Relaxed crystal structures

ThRu2B2 (Fddd), relaxed in PBEsol:
{"group": "Fddd", "origin": 1, "cell": {"a": 6.471, "b": 8.967, "c": 10.027}, "sites": [["Th", "8a", 0, 0, 0], ["Ru", "16g", 0, 0, 0.3634], ["B", "16f", 0, 0.3173, 0]]}

ThIr2B2 (Fddd), relaxed in PBEsol:
{"group": "Fddd", "origin": 1, "cell": {"a": 5.947, "b": 9.366, "c": 10.648}, "sites": [["Th", "8a", 0, 0, 0], ["Ir", "16g", 0, 0, 0.372], ["B", "16f", 0, 0.3186, 0]]}

ThIr2B2 (P6222), relaxed in r2SCAN:
{"group": "P6_222", "cell": {"a": 5.627, "c": 8.282}, "sites": [["Th", "3c", 0.5, 0, 0], ["Ir", "3b", 0, 0, 0.5], ["Ir", "3d", 0.5, 0, 0.5], ["B", "6i", 0.1748, 0.3496, 0]]}

ThIr2B2 (I4/mmm), relaxed in r2SCAN:
{"group": "I4/mmm", "cell": {"a": 3.866, "c": 9.998}, "sites": [["Th", "2a", 0, 0, 0], ["Ir", "4d", 0, 0.5, 0.25], ["B", "4e", 0, 0, 0.35]]}
